Relaxed point defects in CuCd2InS4 (I-4)

Each is one defect in a periodic cell, named by the atoms that it adds and removes. Nearby atoms may have rearranged, and its site needn't be the most stable one. Unless it was free, the lattice is the bulk crystal's, which may come from another functional.

Cu in place of one S atom (Cd12Cu7In6S23, charge +1), loosely relaxed in r2SCAN+rVV10:
48
Lattice="2.8495 -8.5486 -5.6391 2.8495 8.5486 -5.6391 8.5486 -2.8495 5.6391" pbc="T T T"
Cu 5.892 0.245 -9.229
Cd 5.774 -2.887 -8.393
S 7.307 -1.495 -6.953
S 4.225 1.503 -7.011
S 4.121 -4.193 -6.939
Cd 5.906 -5.478 -5.809
Cu 2.91 2.829 -5.653
Cu 2.829 -2.854 -5.567
Cu 8.575 -2.848 -5.602
Cd 5.715 -0.043 -5.622
Cd 11.378 0.028 -5.614
Cd 5.717 5.723 -5.578
S 4.2 -1.556 -4.27
S 9.895 -1.542 -4.283
S 7.22 1.549 -4.313
S 4.21 4.129 -4.294
S 7.23 -4.109 -4.219
S 12.895 -4.125 -4.227
In 5.474 -8.267 -2.895
Cd 3.141 -5.82 -2.894
Cd 8.56 -5.73 -2.766
In 5.694 -2.809 -2.753
Cd 2.862 0.024 -2.813
Cd 8.529 0.001 -2.793
In 5.735 2.831 -2.832
In 11.309 -2.808 -2.73
S 10.058 -9.989 -1.383
S 1.322 -1.38 -1.359
S 6.982 -7.045 -1.322
S 10.097 -4.37 -1.27
S 4.414 -4.333 -1.292
S 6.992 -1.317 -1.268
S 4.429 1.342 -1.296
S 10.153 1.322 -1.339
S 6.996 4.366 -1.333
Cu 11.055 5.411 -0.367
Cd 8.548 2.809 -0.109
Cu 5.737 -5.673 0.023
Cd 8.527 -2.858 0.044
Cu 5.703 -0.004 0.105
S 10.087 -1.295 1.315
S 7.094 1.339 1.346
S 10.143 -7.102 1.38
S 7.05 -4.396 1.398
S 4.225 -1.159 1.39
In 8.598 -5.756 2.783
Cd 5.616 -2.772 2.766
In 8.591 -0.001 2.785

Cu in place of one S atom (Cd12Cu7In6S23, charge +3), loosely relaxed in r2SCAN+rVV10:
48
Lattice="2.8495 -8.5486 -5.6391 2.8495 8.5486 -5.6391 8.5486 -2.8495 5.6391" pbc="T T T"
Cd 5.648 -3.064 -8.623
In 8.815 -0.261 -8.204
Cd 5.435 3.164 -8.211
Cu 5.637 -0.267 -8.003
S 4.222 1.329 -7.074
S 4.079 -4.183 -7.003
S 7.149 -1.569 -6.995
Cd 5.954 -5.372 -5.952
Cu 2.924 2.814 -5.674
Cu 8.555 -2.9 -5.568
Cd 5.733 0.013 -5.297
S 9.832 -1.454 -4.377
S 4.3 4.074 -4.367
S 4.151 -1.581 -4.275
S 7.304 1.595 -4.265
S 7.198 -4.124 -4.234
S 12.969 -4.016 -4.249
Cd 8.586 -5.766 -2.881
In 11.182 -2.85 -2.907
In 5.678 -2.815 -2.783
Cd 2.843 0.051 -2.829
In 5.793 2.863 -2.794
Cd 8.582 0.031 -2.727
S 10.062 -9.95 -1.415
S 6.976 -7.002 -1.353
S 10.058 -4.363 -1.369
S 4.433 -4.361 -1.312
S 1.326 -1.325 -1.345
S 6.981 -1.315 -1.329
S 4.426 1.369 -1.342
S 10.23 1.359 -1.346
S 7.032 4.42 -1.323
Cu 11.038 5.453 -0.405
Cd 8.654 2.889 -0.087
Cd 8.572 -8.49 0.012
Cu 5.746 -5.677 0.012
Cu 11.395 -5.624 -0.049
Cd 2.868 -2.818 0
Cd 8.542 -2.826 -0.039
Cu 5.762 0.07 -0.006
S 10.07 -6.93 1.278
S 7.06 -4.366 1.299
S 10.099 -1.306 1.256
S 4.37 -1.215 1.262
S 7.142 1.36 1.253
In 8.588 -0.014 2.707
In 8.556 -5.632 2.77
Cd 5.713 -2.833 2.752

Cu in place of one S atom (Cd12Cu7In6S23, charge -1), loosely relaxed in r2SCAN+rVV10:
48
Lattice="2.8495 -8.5486 -5.6391 2.8495 8.5486 -5.6391 8.5486 -2.8495 5.6391" pbc="T T T"
Cd 5.713 2.29 -8.946
Cu 6.35 -0.214 -8.755
Cd 5.733 -3.046 -8.271
S 7.26 -1.394 -7.116
S 4.079 1.541 -6.924
S 4.175 -4.341 -6.772
Cu 8.601 -2.706 -5.752
Cd 5.698 0 -5.675
Cu 2.853 -2.877 -5.554
Cd 5.889 -5.765 -5.462
Cu 14.118 -2.719 -5.405
S 7.267 1.557 -4.378
S 7.308 -3.947 -4.312
S 4.188 -1.511 -4.265
S 9.949 -1.523 -4.316
S 4.205 4.155 -4.321
S 12.86 -4.252 -4.143
In 5.829 -7.765 -3.612
In 5.765 2.844 -2.91
Cd 8.491 -5.618 -2.776
In 5.668 -2.873 -2.797
Cd 8.544 -0.008 -2.835
In 11.407 2.898 -2.759
In 11.35 -2.832 -2.737
Cd 2.839 0.02 -2.74
S 4.273 -4.482 -1.55
S 6.95 -7.053 -1.396
S 4.519 1.363 -1.402
S 6.996 4.362 -1.356
S 10.109 -4.38 -1.257
S 7.012 -1.363 -1.327
S 10.069 1.376 -1.314
S 10.058 -10.028 -1.249
S 1.219 -1.239 -1.198
Cu 5.674 -5.62 -0.133
Cd 2.881 -2.898 -0.108
Cd 8.512 -8.406 0.004
Cd 8.534 -2.858 0.049
Cu 5.717 -0.022 0.035
Cu 11.347 0.023 0.049
Cd 8.485 2.838 0.022
S 4.293 -1.321 1.276
S 7.01 -4.409 1.353
S 10.016 -1.282 1.397
S 7.023 1.301 1.418
S 10.083 -7.015 1.451
Cd 5.664 -2.768 2.81
In 8.531 0.002 2.907

Cu in place of one In atom (Cd12Cu7In5S24, charge -2), relaxed in r2SCAN+rVV10:
48
Lattice="2.8495 -8.5486 -5.6391 2.8495 8.5486 -5.6391 8.5486 -2.8495 5.6391" pbc="T T T"
Cd 5.765 -2.943 -8.523
In 8.541 -0.03 -8.467
Cd 5.708 2.846 -8.445
S 4.149 -4.204 -6.96
S 7.218 -1.488 -6.973
S 4.139 1.499 -6.971
Cd 5.788 -5.764 -5.733
Cu 8.567 -2.876 -5.696
Cu 2.858 -2.838 -5.629
Cd 11.385 -0.021 -5.64
Cd 5.77 0.089 -5.558
Cu 8.509 2.818 -5.598
Cu 2.895 2.895 -5.599
Cu 2.851 8.532 -5.634
Cd 5.63 5.624 -5.545
S 4.211 -7.242 -4.317
S 12.893 -4.179 -4.303
S 7.189 -4.136 -4.315
S 9.876 -1.562 -4.299
S 4.203 -1.529 -4.31
S 7.119 1.669 -4.213
S 4.293 4.027 -4.208
Cd 8.48 0.085 -2.879
Cd 8.541 -5.706 -2.843
In 5.692 -2.84 -2.824
In 11.413 -2.85 -2.831
Cu 5.712 2.845 -2.821
In 11.384 2.856 -2.799
Cd 8.442 5.619 -2.762
Cd 2.943 0.065 -2.74
S 10.089 -10.07 -1.35
S 4.532 1.444 -1.431
S 6.866 4.256 -1.427
S 6.986 -7.053 -1.342
S 4.404 -4.334 -1.331
S 10.094 -4.349 -1.342
S 1.322 -1.355 -1.337
S 6.992 -1.344 -1.332
S 10.094 1.346 -1.326
Cd 8.468 2.915 -0.094
Cd 8.542 -2.836 0.013
Cu 5.658 0.06 -0.022
S 10.039 -6.995 1.337
S 7.045 -4.404 1.332
S 4.358 -1.299 1.321
S 10.067 -1.303 1.339
S 7.067 1.29 1.337
In 8.562 -0.008 2.823

Cu in place of one In atom (Cd12Cu7In5S24, charge -1, atomic moments summing to 0.9 μB), relaxed in r2SCAN+rVV10:
48
Lattice="2.8495 -8.5486 -5.6391 2.8495 8.5486 -5.6391 8.5486 -2.8495 5.6391" pbc="T T T"
Cd 5.768 -2.951 -8.504
In 8.537 -0.02 -8.467
S 4.154 -4.213 -6.964
S 7.223 -1.488 -6.967
S 4.139 1.499 -6.988
Cd 5.775 -5.76 -5.705
Cu 8.577 -2.876 -5.7
Cu 2.866 -2.841 -5.639
Cd 11.393 -0.015 -5.635
Cd 5.75 0.09 -5.568
Cu 8.503 2.816 -5.61
Cu 2.893 2.891 -5.608
Cd 5.654 5.625 -5.559
S 4.204 -7.251 -4.321
S 12.904 -4.188 -4.292
S 7.197 -4.139 -4.316
S 9.87 -1.554 -4.297
S 4.205 -1.53 -4.315
S 7.103 1.701 -4.222
S 4.303 4.006 -4.226
Cd 8.482 0.095 -2.869
Cd 2.862 -5.699 -2.819
Cd 8.536 -5.704 -2.828
In 11.403 -2.862 -2.83
In 5.696 -2.837 -2.835
Cu 5.701 2.848 -2.816
In 11.398 2.861 -2.803
Cd 8.457 5.63 -2.773
Cd 2.93 0.051 -2.75
S 4.518 1.443 -1.428
S 6.884 4.257 -1.421
S 10.086 -10.074 -1.344
S 6.979 -7.055 -1.331
S 10.092 -4.35 -1.336
S 4.411 -4.332 -1.344
S 1.327 -1.36 -1.323
S 6.99 -1.331 -1.341
S 10.099 1.351 -1.322
Cd 8.478 2.904 -0.063
Cd 8.539 -2.835 0.011
Cu 5.66 0.056 -0.03
Cu 11.389 5.674 0.002
S 10.046 -6.989 1.334
S 7.046 -4.405 1.336
S 4.354 -1.293 1.325
S 10.062 -1.304 1.342
S 7.058 1.291 1.344
In 8.555 -0.013 2.827

Cd in place of one S atom (Cd13Cu6In6S23, charge +2), relaxed in r2SCAN+rVV10:
48
Lattice="2.8495 -8.5486 -5.6391 2.8495 8.5486 -5.6391 8.5486 -2.8495 5.6391" pbc="T T T"
Cd 5.737 -2.886 -8.441
In 8.583 0.023 -8.399
Cd 5.571 3.069 -8.23
S 7.273 -1.507 -6.97
S 4.182 1.455 -6.968
S 4.125 -4.192 -6.939
Cd 5.899 -5.506 -5.783
Cu 2.903 2.835 -5.655
Cu 2.851 -2.801 -5.637
Cu 8.566 -2.839 -5.628
Cd 5.741 -0.021 -5.594
Cd 11.35 0.029 -5.591
Cd 5.726 5.701 -5.536
Cd 3.807 -7.411 -4.617
S 12.905 -4.17 -4.269
S 4.207 -1.553 -4.297
S 9.892 -1.545 -4.297
S 7.236 1.556 -4.303
S 4.216 4.114 -4.289
S 7.237 -4.097 -4.25
In 11.385 2.828 -2.851
Cd 8.585 -5.701 -2.805
In 5.697 -2.807 -2.788
In 11.372 -2.835 -2.82
Cd 2.874 0.027 -2.849
Cd 8.55 0.004 -2.79
In 5.74 2.826 -2.817
Cd 8.536 5.694 -2.814
S 1.352 -1.392 -1.359
S 10.099 -9.972 -1.327
S 7.006 -7.008 -1.318
S 4.45 -4.316 -1.269
S 10.12 -4.34 -1.333
S 7.004 -1.331 -1.309
S 4.424 1.325 -1.308
S 10.149 1.333 -1.333
S 7 4.353 -1.32
Cu 10.947 5.263 -0.473
Cu 5.742 -5.685 0.038
Cd 8.565 -2.837 -0.012
Cu 5.735 0 0.034
Cd 8.551 2.813 -0.033
S 10.088 -6.99 1.306
S 7.072 -4.367 1.349
S 10.085 -1.288 1.308
S 7.07 1.309 1.344
S 4.368 -1.242 1.361
In 8.601 0.016 2.768

Cd in place of one S atom (Cd13Cu6In6S23, charge -2), relaxed in r2SCAN+rVV10:
48
Lattice="2.8495 -8.5486 -5.6391 2.8495 8.5486 -5.6391 8.5486 -2.8495 5.6391" pbc="T T T"
Cd 5.834 -2.783 -8.349
Cd 5.498 2.695 -8.066
S 4.171 -4.114 -7.014
S 7.412 -1.514 -6.897
S 4.047 1.399 -6.423
Cd 5.561 -5.983 -5.647
Cu 8.566 -2.981 -5.584
Cd 5.856 -0.128 -5.538
Cd 11.496 -0.024 -5.482
Cd 3.356 -7.154 -4.655
S 13.001 -4.303 -4.413
S 7.165 -4.304 -4.338
S 9.951 -1.657 -4.289
S 4.244 -1.625 -4.257
S 7.349 1.534 -4.278
S 4.263 4.211 -4.268
In 11.897 -2.538 -2.954
Cd 2.932 0.055 -2.882
In 5.778 2.83 -2.878
Cd 8.683 -5.629 -2.763
In 5.712 -2.997 -2.823
Cd 8.584 -0.134 -2.808
In 5.391 -7.947 -2.7
S 9.935 -10.047 -1.501
S 10.334 -4.192 -1.505
S 1.348 -1.388 -1.484
S 4.527 1.333 -1.411
S 10.133 1.323 -1.395
S 7.052 4.329 -1.374
S 6.998 -1.449 -1.332
S 7.255 -6.968 -1.178
S 4.387 -4.379 -1.243
Cu 10.976 5.283 -0.584
Cd 8.703 -2.905 -0.095
Cu 5.817 -5.672 0.018
Cu 11.367 -5.621 -0.048
Cd 2.889 -2.748 0.029
Cu 5.695 -0.094 0.002
Cd 8.532 2.768 -0.035
Cu 11.306 0.157 0.175
S 7.062 -4.263 1.332
S 7.024 1.266 1.308
S 10.164 -6.946 1.41
S 9.981 -1.263 1.397
S 4.13 -1.049 1.354
Cd 5.459 -2.711 2.62
In 8.516 -5.7 2.702
In 8.536 0.068 2.869

Cd in place of one S atom (Cd13Cu6In6S23, charge +1, atomic moments summing to 0.6 μB), relaxed in r2SCAN+rVV10:
48
Lattice="2.8495 -8.5486 -5.6391 2.8495 8.5486 -5.6391 8.5486 -2.8495 5.6391" pbc="T T T"
Cd 5.803 -2.825 -8.464
In 8.467 -0.005 -8.416
S 4.117 -4.086 -7.047
S 4.228 1.474 -6.986
S 7.298 -1.594 -6.863
Cd 5.725 -5.496 -5.737
Cu 2.912 2.817 -5.662
Cu 8.589 -2.928 -5.558
Cu 2.858 -2.798 -5.635
Cd 5.76 -0.041 -5.609
Cd 11.365 0.017 -5.597
Cd 5.754 5.702 -5.538
Cd 3.869 -7.332 -4.63
S 12.94 -4.128 -4.297
S 9.912 -1.566 -4.286
S 4.206 -1.548 -4.281
S 7.221 1.557 -4.286
S 4.226 4.112 -4.301
S 7.213 -4.171 -4.226
Cd 8.565 -5.747 -2.762
In 5.715 -2.823 -2.795
In 11.404 -2.837 -2.807
Cd 2.889 0.035 -2.816
Cd 8.563 0 -2.807
In 5.716 2.819 -2.79
Cd 8.501 5.685 -2.84
Cd 2.776 -5.486 -2.697
S 10.056 -9.96 -1.401
S 6.998 -7.066 -1.306
S 4.454 -4.332 -1.284
S 10.111 -4.324 -1.334
S 1.35 -1.383 -1.344
S 7.003 -1.319 -1.318
S 10.153 1.33 -1.332
S 4.387 1.368 -1.261
S 7.019 4.323 -1.307
Cu 10.972 5.348 -0.484
Cu 5.741 -5.714 0.026
Cd 8.555 -2.83 -0.005
Cu 5.726 0.004 0.032
Cd 8.58 2.817 -0.004
S 10.052 -6.949 1.303
S 7.058 -4.376 1.337
S 10.092 -1.296 1.316
S 7.069 1.314 1.335
S 4.375 -1.257 1.364
In 8.527 -5.697 2.799
In 8.606 0.034 2.766

Cd in place of one S atom (Cd13Cu6In6S23, charge -1, atomic moments summing to 0.5 μB), relaxed in r2SCAN+rVV10:
48
Lattice="2.8495 -8.5486 -5.6391 2.8495 8.5486 -5.6391 8.5486 -2.8495 5.6391" pbc="T T T"
Cd 5.809 -2.856 -8.301
Cd 5.406 2.954 -8.247
S 7.418 -1.41 -7.052
S 4.242 -4.237 -6.885
S 4.055 1.451 -6.706
Cu 2.933 -2.792 -5.679
Cu 8.537 -2.818 -5.664
Cd 5.846 -0.046 -5.681
Cu 2.788 2.92 -5.519
Cd 5.708 -5.989 -5.385
Cd 3.358 -7.228 -4.523
S 12.917 -4.275 -4.286
S 7.238 -4.159 -4.333
S 9.973 -1.585 -4.332
S 4.276 -1.53 -4.304
S 7.282 1.559 -4.312
S 4.225 4.161 -4.275
In 5.681 -8.137 -3.07
Cd 8.598 -0.047 -2.859
Cd 8.421 5.733 -2.885
Cd 8.578 -5.665 -2.778
In 5.729 -2.895 -2.84
In 11.543 -2.764 -2.833
Cd 2.936 0.039 -2.829
In 5.742 2.817 -2.84
S 10.018 -10.045 -1.413
S 10.203 -4.307 -1.388
S 1.362 -1.365 -1.365
S 7.061 -1.392 -1.367
S 10.113 1.351 -1.351
S 7.127 -7.033 -1.257
S 4.412 -4.381 -1.348
S 4.505 1.33 -1.349
S 7.006 4.328 -1.329
Cu 10.943 5.23 -0.479
Cu 5.759 -5.696 -0.021
Cd 2.907 -2.862 0.045
Cd 8.628 -2.87 -0.028
Cu 5.775 -0.052 -0.025
Cd 8.495 2.777 0.005
Cd 8.655 -8.497 0.11
S 7.019 -4.319 1.306
S 4.354 -1.262 1.277
S 10.052 -6.788 1.368
S 10.024 -1.294 1.396
S 7.047 1.255 1.38
In 8.469 -5.617 2.798
In 8.599 0.048 2.891

Cd in place of one In atom (Cd13Cu6In5S24, charge -1), loosely relaxed in r2SCAN+rVV10:
48
Lattice="2.8495 -8.5486 -5.6391 2.8495 8.5486 -5.6391 8.5486 -2.8495 5.6391" pbc="T T T"
Cd 5.716 -2.879 -8.48
In 8.547 -0.022 -8.462
Cd 5.698 2.846 -8.437
S 4.14 -4.194 -6.962
S 7.239 -1.502 -6.98
S 4.13 1.501 -6.966
Cd 5.715 -5.718 -5.658
Cu 2.856 -8.537 -5.634
Cu 8.549 -2.811 -5.625
Cd 5.717 0.017 -5.625
Cd 11.399 -0.007 -5.642
Cd 5.668 5.682 -5.623
S 7.236 1.532 -4.358
S 4.198 -7.248 -4.29
S 7.195 -4.13 -4.31
S 12.908 -4.14 -4.297
S 4.197 -1.551 -4.309
S 9.91 -1.539 -4.282
S 4.163 4.164 -4.343
Cd 8.56 -5.703 -2.855
In 11.408 -2.852 -2.821
In 5.694 -2.847 -2.82
Cd 2.866 0.01 -2.794
Cd 8.509 0.021 -2.844
Cd 5.707 2.846 -2.817
In 11.386 2.843 -2.819
Cd 8.533 5.662 -2.782
S 7.02 -7.059 -1.369
S 10.075 1.353 -1.352
S 10.112 -10.042 -1.341
S 10.095 -4.35 -1.344
S 4.412 -4.348 -1.331
S 1.28 -1.351 -1.344
S 6.986 -1.352 -1.327
S 4.374 1.31 -1.295
S 7.011 4.389 -1.281
Cu 5.73 -5.714 -0.016
Cu 11.391 -5.69 0.006
Cd 8.545 -2.846 0.001
Cu 5.669 -0.011 0.028
Cu 11.383 0.021 -0.014
Cd 8.539 2.878 -0.016
S 10.048 -6.999 1.339
S 7.052 -4.406 1.325
S 10.056 -1.301 1.325
S 7.064 1.276 1.324
S 4.347 -1.33 1.352
In 8.567 -0.001 2.817

In in place of one S atom (Cd12Cu6In7S23, charge +1), relaxed in r2SCAN+rVV10:
48
Lattice="2.8495 -8.5486 -5.6391 2.8495 8.5486 -5.6391 8.5486 -2.8495 5.6391" pbc="T T T"
In 5.818 1.191 -9.909
Cd 5.775 -2.962 -8.222
Cd 5.29 3.264 -7.998
S 7.361 -1.273 -7.217
S 4.068 1.418 -6.833
S 4.279 -4.428 -6.738
Cu 8.467 -2.701 -5.775
Cu 2.978 -2.905 -5.635
Cd 5.821 -0.048 -5.649
Cd 11.371 0.023 -5.619
Cu 2.824 2.867 -5.578
Cd 5.756 5.707 -5.481
Cd 5.8 -6.026 -5.256
S 7.249 -4.097 -4.357
S 4.267 -1.554 -4.311
S 9.899 -1.587 -4.346
S 7.228 1.564 -4.293
S 4.19 4.136 -4.262
S 12.874 -4.322 -4.208
In 5.796 -8.133 -3.172
In 11.308 2.88 -2.851
Cd 8.58 -5.63 -2.795
In 5.744 -2.858 -2.826
In 11.351 -2.858 -2.811
Cd 2.923 -0.001 -2.827
Cd 8.559 -0.026 -2.84
In 5.686 2.801 -2.8
Cd 8.459 5.679 -2.793
S 1.372 -1.436 -1.361
S 10.095 -10.074 -1.318
S 7.055 -6.996 -1.31
S 10.195 -4.401 -1.287
S 4.442 -4.332 -1.289
S 7.075 -1.398 -1.337
S 4.457 1.286 -1.294
S 10.106 1.334 -1.34
S 6.943 4.334 -1.297
Cu 10.953 5.11 -0.44
Cu 5.736 -5.701 0.03
Cd 8.614 -2.882 0.006
Cu 5.812 -0.046 0.001
Cd 8.458 2.752 -0.025
S 10.019 -6.906 1.327
S 7.018 -4.34 1.337
S 4.434 -1.275 1.339
S 10.064 -1.317 1.374
S 7.065 1.247 1.433
In 8.637 0 2.882

In in place of one S atom (Cd12Cu6In7S23, charge +3), loosely relaxed in r2SCAN+rVV10:
48
Lattice="2.8495 -8.5486 -5.6391 2.8495 8.5486 -5.6391 8.5486 -2.8495 5.6391" pbc="T T T"
In 6.175 0.664 -9.417
Cd 5.674 -3.001 -8.496
In 8.793 -0.177 -8.213
Cd 5.446 3.313 -8.112
S 4.21 1.387 -7.072
S 7.192 -1.584 -6.98
S 4.097 -4.214 -6.931
Cd 5.961 -5.424 -5.879
Cu 2.932 2.786 -5.7
Cu 8.492 -2.898 -5.622
Cu 2.867 -2.796 -5.623
Cu 8.566 2.846 -5.587
Cd 5.721 -0.045 -5.546
Cd 11.394 0.035 -5.534
Cd 5.714 5.722 -5.513
S 9.845 -1.552 -4.354
S 12.865 -4.167 -4.269
S 4.186 -1.556 -4.269
S 7.221 1.536 -4.311
S 4.226 4.077 -4.329
S 7.213 -4.134 -4.196
Cd 8.584 -5.747 -2.798
In 11.216 -2.874 -2.826
In 5.69 -2.793 -2.769
Cd 2.856 0.027 -2.818
Cd 8.547 -0.003 -2.806
In 5.734 2.804 -2.823
Cd 8.55 5.678 -2.796
S 10.173 1.309 -1.357
S 10.066 -9.959 -1.334
S 7.01 -7.013 -1.265
S 10.078 -4.372 -1.293
S 1.344 -1.376 -1.318
S 7.009 -1.316 -1.307
S 4.419 1.325 -1.299
S 6.979 4.347 -1.324
S 4.459 -4.295 -1.228
Cu 11 5.363 -0.436
Cd 8.513 2.741 -0.117
Cd 8.54 -2.828 0.009
Cu 5.754 0.019 0.028
S 10.051 -6.916 1.318
S 7.034 -4.367 1.337
S 4.405 -1.252 1.342
S 10.109 -1.305 1.291
S 7.088 1.295 1.356
In 8.505 -5.651 2.809
In 8.615 -0.029 2.77

In in place of one S atom (Cd12Cu6In7S23, charge -1), loosely relaxed in r2SCAN+rVV10:
48
Lattice="2.8495 -8.5486 -5.6391 2.8495 8.5486 -5.6391 8.5486 -2.8495 5.6391" pbc="T T T"
Cd 5.875 -2.756 -8.43
Cd 5.353 2.721 -8.283
S 4.19 -4.024 -7.056
S 7.402 -1.549 -6.87
S 3.999 1.367 -6.646
Cd 5.77 -5.781 -5.837
Cu 8.635 -2.924 -5.55
Cu 2.868 -2.804 -5.625
Cd 5.809 -0.097 -5.602
Cd 11.479 0.067 -5.468
Cu 2.784 2.932 -5.501
In 3.794 -7.074 -4.602
S 7.214 -4.229 -4.333
S 12.935 -4.144 -4.294
S 4.221 -1.567 -4.253
S 9.981 -1.592 -4.258
S 7.324 1.534 -4.35
S 4.266 4.175 -4.309
In 5.57 -8.354 -2.865
In 5.836 2.861 -2.906
Cd 8.52 -5.757 -2.802
In 5.694 -2.97 -2.847
Cd 8.573 -0.048 -2.812
Cd 2.906 0.056 -2.801
In 11.457 -2.855 -2.741
S 4.61 1.331 -1.453
S 9.973 -9.94 -1.434
S 4.357 -4.451 -1.383
S 7.013 -1.431 -1.382
S 7.095 -7.096 -1.25
S 10.091 -4.376 -1.343
S 1.314 -1.308 -1.318
S 10.115 1.353 -1.329
S 7.059 4.339 -1.336
Cu 10.96 5.442 -0.427
Cu 5.77 -5.674 -0.062
Cd 8.575 -2.861 0.003
Cd 2.943 -2.846 -0.023
Cu 5.769 -0.056 -0.026
Cd 8.556 2.827 0.03
S 7.008 -4.343 1.333
S 4.338 -1.243 1.28
S 7.055 1.282 1.319
S 10.054 -6.832 1.443
S 9.999 -1.284 1.405
Cd 5.594 -2.776 2.738
In 8.482 -5.61 2.833
In 8.586 0.103 2.867

In in place of one S atom (Cd12Cu6In7S23, charge -3), loosely relaxed in r2SCAN+rVV10:
48
Lattice="2.8495 -8.5486 -5.6391 2.8495 8.5486 -5.6391 8.5486 -2.8495 5.6391" pbc="T T T"
In 8.383 0.114 -8.496
Cd 5.808 -2.746 -8.434
Cd 5.484 2.73 -8.229
S 4.168 -4.06 -7.049
S 7.361 -1.613 -6.824
S 3.952 1.386 -6.633
Cd 5.701 -5.784 -5.697
Cu 2.879 -2.829 -5.605
Cd 5.771 -0.089 -5.631
Cu 8.652 -2.932 -5.5
Cd 11.48 0.018 -5.488
In 3.801 -7.179 -4.508
S 7.244 -4.219 -4.28
S 12.923 -4.131 -4.32
S 7.281 1.512 -4.33
S 4.221 4.186 -4.292
S 4.228 -1.572 -4.239
S 9.981 -1.588 -4.216
In 5.78 2.846 -2.889
Cd 8.426 5.702 -2.89
In 5.665 -3.009 -2.811
Cd 8.547 -0.056 -2.793
Cd 2.872 0.022 -2.79
Cd 8.48 -5.794 -2.748
In 11.453 -2.89 -2.723
S 9.948 -10.018 -1.437
S 1.269 -1.366 -1.378
S 6.99 -1.435 -1.364
S 4.536 1.342 -1.42
S 10.069 -4.397 -1.306
S 10.069 1.356 -1.322
S 7.028 4.309 -1.313
S 7.045 -7.146 -1.22
S 4.349 -4.383 -1.243
Cu 11.087 5.499 -0.368
Cu 5.753 -5.713 -0.022
Cd 8.549 -2.87 0.02
Cd 2.877 -2.769 0.025
Cu 5.741 -0.045 -0.031
Cd 8.541 2.825 0.086
Cu 11.284 0.101 0.15
S 6.996 -4.376 1.337
S 4.365 -1.255 1.32
S 10.073 -6.905 1.394
S 9.967 -1.29 1.427
S 7.013 1.271 1.351
In 8.503 -5.695 2.779
In 8.526 0.068 2.898

In in place of one S atom (Cd12Cu6In7S23, charge +2, atomic moments summing to 0.6 μB), loosely relaxed in r2SCAN+rVV10:
48
Lattice="2.8495 -8.5486 -5.6391 2.8495 8.5486 -5.6391 8.5486 -2.8495 5.6391" pbc="T T T"
Cd 5.741 -2.906 -8.397
In 8.556 -0.046 -8.439
Cd 5.392 3.212 -8.18
S 4.106 -4.22 -6.928
S 7.3 -1.595 -6.91
S 4.184 1.414 -6.918
Cd 5.966 -5.432 -5.848
Cu 8.571 -2.927 -5.557
Cu 2.869 -2.809 -5.613
Cd 5.779 -0.083 -5.579
Cd 11.344 0.018 -5.571
Cu 2.904 2.822 -5.641
Cu 8.573 2.823 -5.607
Cd 5.733 5.688 -5.499
In 3.427 -7.501 -4.251
S 4.21 -1.568 -4.269
S 9.902 -1.577 -4.278
S 7.234 1.523 -4.285
S 4.21 4.096 -4.265
S 7.229 -4.15 -4.169
S 12.944 -4.14 -4.243
In 11.344 -2.852 -2.77
In 5.677 -2.831 -2.752
Cd 2.862 0.008 -2.833
Cd 8.56 -0.021 -2.784
In 5.744 2.792 -2.809
In 11.312 2.891 -2.835
Cd 8.471 5.679 -2.81
Cd 8.569 -5.773 -2.737
S 10.036 -9.987 -1.365
S 6.969 -7.076 -1.305
S 4.413 -4.357 -1.261
S 10.109 -4.367 -1.303
S 1.352 -1.407 -1.334
S 7.006 -1.342 -1.303
S 4.408 1.314 -1.297
S 10.149 1.326 -1.323
S 6.998 4.305 -1.289
Cu 10.965 5.294 -0.511
Cd 8.548 -2.855 0.008
Cu 5.751 0.01 0.029
Cd 8.562 2.788 -0.014
S 9.985 -6.894 1.301
S 7.003 -4.361 1.334
S 4.4 -1.265 1.337
S 10.082 -1.309 1.318
S 7.077 1.301 1.365
In 8.593 -0.021 2.781

In in place of one S atom (Cd12Cu6In7S23, charge -2, atomic moments summing to 0.6 μB), relaxed in r2SCAN+rVV10:
48
Lattice="2.8495 -8.5486 -5.6391 2.8495 8.5486 -5.6391 8.5486 -2.8495 5.6391" pbc="T T T"
Cd 5.824 -2.76 -8.417
Cd 5.453 2.717 -8.245
S 4.169 -4.06 -7.041
S 7.369 -1.58 -6.843
S 3.974 1.384 -6.633
Cd 5.716 -5.787 -5.709
Cu 2.869 -2.827 -5.604
Cd 5.777 -0.101 -5.609
Cu 8.633 -2.923 -5.523
Cd 11.495 0.017 -5.466
In 3.783 -7.172 -4.545
S 7.235 -4.213 -4.283
S 12.887 -4.177 -4.294
S 7.287 1.516 -4.327
S 4.23 4.171 -4.291
S 4.217 -1.579 -4.23
S 9.977 -1.599 -4.227
In 5.786 2.839 -2.883
Cd 8.423 5.721 -2.897
In 5.547 -8.374 -2.843
Cd 8.494 -5.78 -2.753
In 5.674 -2.993 -2.811
Cd 8.552 -0.063 -2.799
Cd 2.873 0.03 -2.782
In 11.342 2.882 -2.839
In 11.458 -2.873 -2.722
S 9.949 -10.008 -1.436
S 1.27 -1.358 -1.353
S 6.995 -1.434 -1.359
S 4.547 1.335 -1.418
S 4.352 -4.406 -1.283
S 10.082 -4.388 -1.315
S 10.081 1.351 -1.33
S 7.027 4.318 -1.321
S 7.081 -7.133 -1.206
Cu 11.008 5.446 -0.368
Cu 5.753 -5.712 -0.029
Cd 8.559 -2.871 0.017
Cd 2.89 -2.8 0.017
Cu 5.736 -0.055 -0.019
Cu 11.29 0.094 0.148
Cd 8.522 2.806 0.056
S 6.999 -4.372 1.337
S 4.336 -1.252 1.317
S 7.017 1.264 1.349
S 10.068 -6.885 1.431
S 9.974 -1.291 1.425
In 8.54 0.07 2.898
